Relaxed structures: F-43m GaN(110) on I4/m Ga2Te5(101)

6 cells of GaN(110) on 2 of Ga2Te5(101), with [1-1-1] along [010]; the film is strained by +2.9% and −4.2% in the plane and +0.9% along its normal. The learned potential PET-MAD placed the film on the substrate, for up to three pairs of terminations. DFT then relaxed up to 6 Å on each side of the interface, with the rest of the substrate held and the rest of the film rigid, and the same atoms of each slab alone.

The interface (92 Ga, 72 N and 50 Te atoms), relaxed in r2SCAN+rVV10:
214
Lattice="-4.8492 6.383 0 -8.4019 -6.383 0 0 0 57.6" pbc="T T F"
Te -11.577 -1.896 6.72
Te -4.951 -1.896 6.72
Te -8.481 -4.585 7.716
Te -6.705 1.798 7.716
Ga -6.092 -3.627 8.158
Ga -4.316 2.756 8.158
Te -9.393 -1.816 8.518
Te -2.768 -1.816 8.518
Te -9.924 0.951 9.748
Te -3.298 0.951 9.748
Ga -7.688 -5.763 9.976
Ga -5.911 0.62 9.976
Te -6.716 -1.825 10.387
Te -4.94 4.558 10.387
Te -8.644 -4.702 12.218
Te -6.867 1.681 12.218
Ga -7.682 -0.803 12.634
Ga -1.057 -0.803 12.634
Te -10.293 -1.074 12.972
Te -3.668 -1.074 12.972
Te -6.146 -4.669 13.937
Te -4.369 1.714 13.937
Te -6.847 -1.881 14.903
Te -5.071 4.502 14.903
Ga -9.459 -2.152 15.241
Ga -2.833 -2.152 15.241
Te -8.497 1.747 15.657
Te -1.871 1.747 15.657
Te -10.42 -1.018 17.43
Te -3.795 -1.018 17.43
Ga -4.609 -3.502 17.847
Ga -2.833 2.881 17.847
Te -7.221 -3.773 18.184
Te -5.444 2.61 18.184
Te -7.922 -0.985 19.15
Te -1.297 -0.985 19.15
Te -8.624 1.803 20.115
Te -1.998 1.803 20.115
Ga -6.386 -4.851 20.453
Ga -4.609 1.532 20.453
Te -12.05 -0.952 20.869
Te -5.424 -0.952 20.869
Te -7.347 -3.717 22.643
Te -5.571 2.666 22.643
Ga -8.162 -6.201 23.059
Ga -6.386 0.182 23.059
Te -8.997 -0.089 23.397
Te -2.371 -0.089 23.397
Te -4.849 -3.684 24.363
Te -3.073 2.699 24.363
Te -12.176 -0.896 25.328
Te -5.551 -0.896 25.328
Ga -8.162 -1.167 25.666
Ga -1.536 -1.167 25.666
Te -8.977 -3.651 26.082
Te -7.2 2.732 26.082
Te -2.684 -0.021 27.762
Te -9.051 -0.046 27.88
Ga -9.978 -2.606 28.258
Ga -3.328 -2.504 28.362
Te -5.908 -2.878 28.479
Te -4.065 3.491 29.153
Te -6.671 -0.336 29.342
Te -0.148 -0.107 29.327
Te -8.683 -3.459 30.331
Te -7.448 2.735 30.702
Te -10.961 0.156 30.884
Ga -10.788 -2.401 31.419
Te -3.376 0.541 31.742
Ga -5.055 -3.574 31.835
N -10.935 -2.983 33.237
Ga -5.631 -1.442 33.17
N -6.697 0.141 33.203
Ga -7.258 4.007 33.213
N -5.443 4.374 33.234
N -8.001 -4.116 33.292
N -3.718 -0.886 33.263
Ga -11.626 0.853 33.348
N -9.745 1.401 33.329
Ga -1.401 1.776 33.31
Ga -4.376 2.822 33.313
Ga -8.509 -0.052 33.411
Ga -7.692 -2.981 34.793
Ga -10.679 -1.883 34.818
N -8.845 -1.356 34.807
Ga -6.455 1.237 34.793
N -7.614 2.874 34.8
Ga -5.264 5.466 34.799
N -5.834 -2.446 34.863
N -11.836 -0.331 34.852
Ga -3.469 0.16 34.916
N -1.628 0.654 34.877
N -4.609 1.736 34.887
Ga -9.476 2.418 34.931
Ga -9.75 -4.596 36.442
N -7.917 -4.043 36.447
N -10.917 -2.999 36.415
N -6.735 0.21 36.45
Ga -7.36 3.915 36.442
Ga -5.589 -1.384 36.458
N -3.722 -0.915 36.481
Ga -8.579 -0.313 36.46
Ga -11.598 0.758 36.454
N -9.742 1.272 36.474
Ga -4.366 2.859 36.459
N -5.521 4.442 36.458
Ga -7.665 -2.99 38.047
Ga -10.678 -1.93 38.034
N -8.831 -1.402 38.044
N -11.839 -0.337 38.045
N -1.608 0.722 38.05
Ga -6.472 1.269 38.049
N -7.637 2.852 38.047
Ga -5.285 5.521 38.046
N -5.818 -2.465 38.058
Ga -3.454 0.195 38.055
N -4.618 1.781 38.054
Ga -9.49 2.342 38.065
Ga -9.757 -4.587 39.649
N -7.91 -4.062 39.649
N -10.927 -2.998 39.649
Ga -5.556 -1.395 39.649
N -3.709 -0.871 39.649
Ga -8.573 -0.331 39.649
N -6.726 0.193 39.649
Ga -11.59 0.733 39.649
N -9.742 1.257 39.649
Ga -4.372 2.86 39.649
Ga -7.389 3.924 39.649
N -5.542 4.448 39.649
Ga -7.657 -2.991 41.253
N -5.809 -2.467 41.253
Ga -10.674 -1.927 41.253
N -8.826 -1.403 41.253
N -11.843 -0.339 41.253
Ga -3.456 0.201 41.253
N -1.609 0.725 41.253
Ga -6.473 1.264 41.253
N -4.625 1.789 41.253
Ga -9.489 2.328 41.253
N -7.642 2.853 41.253
Ga -5.288 5.52 41.253
Ga -9.757 -4.587 42.858
N -7.91 -4.062 42.857
N -10.927 -2.998 42.857
Ga -5.556 -1.395 42.858
N -3.709 -0.871 42.857
Ga -8.573 -0.331 42.858
N -6.726 0.193 42.857
Ga -11.59 0.733 42.858
N -9.742 1.257 42.857
Ga -4.372 2.86 42.858
Ga -7.389 3.924 42.858
N -5.542 4.448 42.857
Ga -7.657 -2.991 44.462
N -5.809 -2.467 44.462
Ga -10.674 -1.927 44.462
N -8.826 -1.403 44.462
N -11.843 -0.339 44.462
Ga -3.456 0.201 44.462
N -1.609 0.725 44.462
Ga -6.473 1.264 44.462
N -4.625 1.789 44.462
Ga -9.489 2.328 44.462
N -7.642 2.853 44.462
Ga -5.288 5.52 44.462
Ga -9.757 -4.587 46.066
N -7.91 -4.062 46.066
N -10.927 -2.998 46.066
Ga -5.556 -1.395 46.066
N -3.709 -0.871 46.066
Ga -8.573 -0.331 46.066
N -6.726 0.193 46.066
Ga -11.59 0.733 46.066
N -9.742 1.257 46.066
Ga -4.372 2.86 46.066
Ga -7.389 3.924 46.066
N -5.542 4.448 46.066
Ga -7.655 -2.981 47.647
Ga -10.672 -1.917 47.647
Ga -3.454 0.21 47.647
Ga -6.471 1.274 47.647
Ga -9.488 2.338 47.647
Ga -5.287 5.529 47.647
N -5.807 -2.458 47.672
N -8.824 -1.394 47.672
N -11.841 -0.331 47.672
N -1.606 0.733 47.672
N -4.623 1.797 47.672
N -7.64 2.861 47.672
Ga -9.752 -4.572 49.306
N -7.912 -4.067 49.27
N -10.928 -3.004 49.27
Ga -5.551 -1.381 49.306
N -3.711 -0.876 49.27
Ga -8.568 -0.317 49.306
N -6.728 0.188 49.27
Ga -11.585 0.747 49.306
N -9.744 1.252 49.27
Ga -4.367 2.875 49.306
Ga -7.384 3.939 49.306
N -5.543 4.443 49.27
Ga -7.612 -2.776 50.665
Ga -10.628 -1.712 50.665
Ga -3.41 0.416 50.665
Ga -6.427 1.48 50.665
Ga -9.444 2.543 50.665
Ga -5.243 5.735 50.665
N -5.811 -2.471 50.891
N -8.828 -1.407 50.891
N -11.845 -0.343 50.891
N -1.61 0.721 50.891
N -4.627 1.784 50.891
N -7.644 2.848 50.891

The strained slab of F-43m GaN(110) alone (72 Ga and 72 N atoms), relaxed in r2SCAN+rVV10:
144
Lattice="-4.8492 6.383 0 -8.4019 -6.383 0 0 0 30.72" pbc="T T F"
N -7.91 -4.074 6.524
N -10.927 -3.01 6.524
N -3.709 -0.883 6.524
N -6.726 0.181 6.524
N -9.742 1.245 6.524
N -5.541 4.437 6.524
Ga -9.71 -4.382 6.746
Ga -5.508 -1.19 6.745
Ga -8.525 -0.127 6.746
Ga -11.542 0.937 6.746
Ga -4.324 3.065 6.745
Ga -7.341 4.129 6.745
Ga -7.651 -2.987 8.111
N -5.809 -2.484 8.146
Ga -10.668 -1.923 8.111
N -8.826 -1.421 8.146
N -11.843 -0.357 8.146
Ga -3.45 0.205 8.111
N -1.608 0.707 8.146
Ga -6.467 1.269 8.111
N -4.625 1.771 8.146
Ga -9.483 2.332 8.111
N -7.642 2.835 8.146
Ga -5.282 5.524 8.111
N -7.907 -4.065 9.749
N -10.924 -3.001 9.749
N -3.706 -0.874 9.749
N -6.723 0.19 9.749
N -9.74 1.254 9.749
N -5.539 4.446 9.749
Ga -9.757 -4.588 9.767
Ga -5.555 -1.396 9.767
Ga -8.572 -0.332 9.767
Ga -11.589 0.732 9.767
Ga -4.371 2.859 9.767
Ga -7.388 3.923 9.767
Ga -7.657 -2.999 11.348
Ga -10.674 -1.935 11.348
Ga -3.457 0.193 11.348
Ga -6.473 1.257 11.348
Ga -9.49 2.32 11.348
Ga -5.289 5.512 11.348
N -5.808 -2.477 11.354
N -8.825 -1.413 11.354
N -11.841 -0.35 11.354
N -1.607 0.714 11.354
N -4.624 1.778 11.354
N -7.641 2.842 11.354
Ga -9.757 -4.594 12.95
N -7.91 -4.069 12.95
N -10.926 -3.006 12.95
Ga -5.556 -1.402 12.95
N -3.709 -0.878 12.95
Ga -8.573 -0.338 12.95
N -6.725 0.186 12.95
Ga -11.589 0.726 12.95
N -9.742 1.25 12.95
Ga -4.372 2.853 12.95
Ga -7.389 3.917 12.95
N -5.541 4.441 12.95
Ga -7.656 -2.998 14.555
N -5.809 -2.474 14.555
Ga -10.673 -1.934 14.555
N -8.826 -1.41 14.555
N -11.843 -0.346 14.555
Ga -3.456 0.194 14.555
N -1.608 0.718 14.555
Ga -6.472 1.257 14.555
N -4.625 1.782 14.555
Ga -9.489 2.321 14.555
N -7.642 2.846 14.555
Ga -5.288 5.513 14.555
Ga -9.757 -4.594 16.159
N -7.91 -4.069 16.159
N -10.926 -3.006 16.159
Ga -5.556 -1.402 16.159
N -3.709 -0.878 16.159
Ga -8.573 -0.338 16.159
N -6.725 0.186 16.159
Ga -11.589 0.726 16.159
N -9.742 1.25 16.159
Ga -4.372 2.853 16.159
Ga -7.389 3.917 16.159
N -5.541 4.441 16.159
Ga -7.656 -2.998 17.764
N -5.809 -2.474 17.764
Ga -10.673 -1.934 17.764
N -8.826 -1.41 17.764
N -11.843 -0.346 17.764
Ga -3.456 0.194 17.764
N -1.608 0.718 17.764
Ga -6.472 1.257 17.764
N -4.625 1.782 17.764
Ga -9.489 2.321 17.764
N -7.642 2.846 17.764
Ga -5.288 5.513 17.764
Ga -9.757 -4.594 19.368
N -7.91 -4.069 19.368
N -10.926 -3.006 19.368
Ga -5.556 -1.402 19.368
N -3.709 -0.878 19.368
Ga -8.573 -0.338 19.368
N -6.725 0.186 19.368
Ga -11.589 0.726 19.368
N -9.742 1.25 19.368
Ga -4.372 2.853 19.368
Ga -7.389 3.917 19.368
N -5.541 4.441 19.368
Ga -7.655 -2.988 20.948
Ga -10.671 -1.924 20.948
Ga -3.454 0.203 20.948
Ga -6.471 1.267 20.948
Ga -9.487 2.331 20.948
Ga -5.286 5.522 20.948
N -5.807 -2.465 20.974
N -8.824 -1.401 20.974
N -11.84 -0.337 20.974
N -1.606 0.726 20.974
N -4.623 1.79 20.974
N -7.639 2.854 20.974
Ga -9.752 -4.579 22.608
N -7.911 -4.074 22.572
N -10.928 -3.011 22.572
Ga -5.551 -1.388 22.608
N -3.71 -0.883 22.572
Ga -8.567 -0.324 22.608
N -6.727 0.181 22.572
Ga -11.584 0.74 22.608
N -9.744 1.245 22.572
Ga -4.366 2.868 22.608
Ga -7.383 3.932 22.608
N -5.543 4.436 22.572
Ga -7.611 -2.783 23.967
Ga -10.628 -1.719 23.967
Ga -3.41 0.409 23.967
Ga -6.427 1.473 23.967
Ga -9.444 2.537 23.967
Ga -5.243 5.728 23.967
N -5.811 -2.478 24.193
N -8.828 -1.414 24.193
N -11.844 -0.35 24.193
N -1.61 0.714 24.193
N -4.627 1.777 24.193
N -7.643 2.841 24.193
